Relaxed point defects in Sn2TeI2 (Pnma)

Each is one defect in a periodic cell, named by the atoms that it adds and removes. Nearby atoms may have rearranged, and its site needn't be the most stable one. Unless it was free, the lattice is the bulk crystal's, which may come from another functional.

One interstitial H atom (HI24Sn24Te12, charge +1), relaxed in r2SCAN+rVV10:
61
Lattice="11.6039 0 0 0 13.3474 0 0 0 14.4538" pbc="T T T"
Sn 1.906 3.27 0.01
Sn 1.929 7.8 0.008
Sn 9.058 5.504 0.318
I 6.893 3.386 1.424
I 6.909 7.729 1.424
I 6.855 12.232 1.432
Te 10.973 3.382 1.529
Te 10.991 7.682 1.52
Te 11.012 12.207 1.584
I 2.985 1.088 2.336
I 3 5.525 2.33
I 2.983 9.984 2.345
Sn 6.075 10.049 3.443
Sn 6.062 1.054 3.453
Sn 6.009 5.565 3.507
Sn 0.248 9.958 3.736
Sn 0.249 1.089 3.75
Sn 0.295 5.536 3.779
I 8.791 1.116 4.82
I 8.793 5.566 4.812
I 8.791 10.015 4.823
Te 5.198 12.23 5.547
Te 5.187 3.325 5.576
Te 5.197 7.792 5.584
I 1.061 3.309 5.745
I 1.077 7.783 5.747
I 1.024 12.214 5.707
Sn 7.705 3.34 7.157
Sn 7.713 7.786 7.166
Sn 7.706 12.238 7.159
Sn 3.825 1.134 7.26
Sn 3.859 5.563 7.253
Sn 3.824 9.991 7.261
I 10.483 1.09 8.63
I 10.51 5.524 8.602
I 10.498 9.978 8.618
Te 6.357 1.096 8.813
Te 6.374 5.559 8.826
Te 6.354 10.024 8.811
I 2.808 3.303 9.567
I 2.813 7.791 9.573
I 2.753 12.222 9.552
Sn 11.266 3.28 10.559
Sn 11.271 7.802 10.557
Sn 11.281 12.211 10.637
Sn 5.558 3.33 11.003
Sn 5.566 7.804 11.002
Sn 5.482 12.239 11
H 2.076 5.52 11.767
I 8.558 12.219 12.041
I 8.628 3.424 12.113
I 8.635 7.678 12.098
Te 0.701 5.537 12.722
Te 0.535 1.079 12.781
Te 0.553 9.981 12.775
I 4.718 1.128 12.986
I 4.859 5.563 13.009
I 4.731 9.993 12.992
Sn 9.647 1.071 14.404
Sn 9.664 9.966 14.394
Sn 1.904 12.214 14.428

One interstitial H atom (HI24Sn24Te12, charge -1), loosely relaxed in r2SCAN+rVV10:
61
Lattice="11.6039 0 0 0 13.3474 0 0 0 14.4538" pbc="T T T"
Sn 1.839 3.254 0.021
Sn 1.846 12.324 0.019
Sn 1.894 7.786 0.056
Sn 9.395 1.12 0.287
I 6.647 3.562 1.188
I 6.689 12.004 1.212
I 6.82 7.787 1.416
Te 10.978 7.791 1.638
Te 10.944 3.337 1.656
Te 10.951 12.249 1.659
H 8.521 1.126 2.191
I 3.043 1.099 2.36
I 2.995 5.569 2.403
I 2.997 9.996 2.397
Sn 6.854 1.11 3.044
Sn 6.037 5.593 3.433
Sn 6.034 9.973 3.445
Sn 0.383 1.12 3.761
Sn 0.261 5.585 3.81
Sn 0.262 10.003 3.809
I 8.806 5.546 4.845
I 8.808 10.032 4.851
I 9.048 1.097 5.241
Te 5.313 3.302 5.56
Te 5.223 7.78 5.611
Te 5.32 12.257 5.576
I 1.144 3.352 5.76
I 1.067 7.794 5.786
I 1.151 12.243 5.754
Sn 3.939 1.109 7.17
Sn 3.914 5.456 7.189
Sn 7.72 7.778 7.214
Sn 3.92 10.104 7.203
Sn 7.742 3.346 7.257
Sn 7.758 12.217 7.265
I 10.587 1.107 8.739
I 10.55 5.546 8.662
I 10.54 10.013 8.666
Te 6.381 1.112 8.873
Te 6.358 5.577 8.876
Te 6.366 9.977 8.876
I 2.793 3.324 9.565
I 2.725 7.771 9.556
I 2.786 12.226 9.565
Sn 11.342 3.331 10.696
Sn 11.3 7.781 10.658
Sn 11.331 12.236 10.7
Sn 5.502 3.346 11.025
Sn 5.406 7.781 10.986
Sn 5.494 12.212 11.018
I 8.576 3.407 12.005
I 8.569 12.194 12.018
I 8.548 7.799 12.069
Te 0.556 5.575 12.84
Te 0.569 9.996 12.833
Te 0.482 1.112 12.859
I 4.703 1.095 12.993
I 4.598 5.566 12.967
I 4.596 10 12.967
Sn 9.638 5.563 14.381
Sn 9.654 10.019 14.382

One interstitial H atom (HI24Sn24Te12, atomic moments summing to 0.5 μB), loosely relaxed in r2SCAN+rVV10:
61
Lattice="11.6039 0 0 0 13.3474 0 0 0 14.4538" pbc="T T T"
Sn 9.41 5.535 0.226
I 6.847 12.229 1.416
I 6.846 3.272 1.457
I 6.843 7.834 1.454
Te 11.043 3.346 1.554
Te 11.039 7.737 1.559
Te 11.001 12.217 1.587
I 2.983 1.083 2.334
I 3.006 5.525 2.329
I 2.981 9.988 2.335
Sn 6.041 1.077 3.411
Sn 6.075 5.553 3.424
Sn 6.041 10.024 3.409
Sn 0.249 1.097 3.768
Sn 0.299 5.54 3.771
Sn 0.249 9.985 3.765
I 8.788 1.112 4.813
I 8.804 5.562 4.821
I 8.786 10.009 4.811
Te 5.186 3.335 5.573
Te 5.189 7.774 5.573
Te 5.162 12.226 5.598
I 1.053 12.221 5.742
I 1.063 3.319 5.755
I 1.067 7.779 5.752
Sn 3.845 1.111 7.249
Sn 7.695 3.331 7.16
Sn 3.851 5.558 7.241
Sn 7.695 7.782 7.162
Sn 3.838 10.002 7.247
Sn 7.686 12.23 7.157
I 10.486 1.068 8.609
I 10.489 5.533 8.61
I 10.488 9.991 8.611
Te 6.359 1.105 8.829
Te 6.362 5.554 8.827
Te 6.355 10.006 8.827
I 2.782 3.319 9.589
I 2.789 7.777 9.592
I 2.746 12.217 9.588
Sn 11.251 3.292 10.576
Sn 11.262 7.784 10.579
Sn 11.277 12.211 10.616
Sn 5.53 3.33 11.005
Sn 5.539 7.785 11.009
Sn 5.486 12.231 11.001
H 2.057 5.534 11.818
I 8.594 3.354 12.066
I 8.604 7.741 12.069
I 8.556 12.221 12.059
Te 0.603 5.533 12.743
Te 0.547 1.083 12.771
Te 0.546 9.984 12.776
I 4.719 1.103 12.989
I 4.878 5.552 13.047
I 4.724 10.004 12.99
Sn 9.657 1.099 14.391
Sn 1.937 3.29 14.419
Sn 1.934 7.785 14.424
Sn 9.656 9.972 14.394
Sn 1.893 12.215 14.433
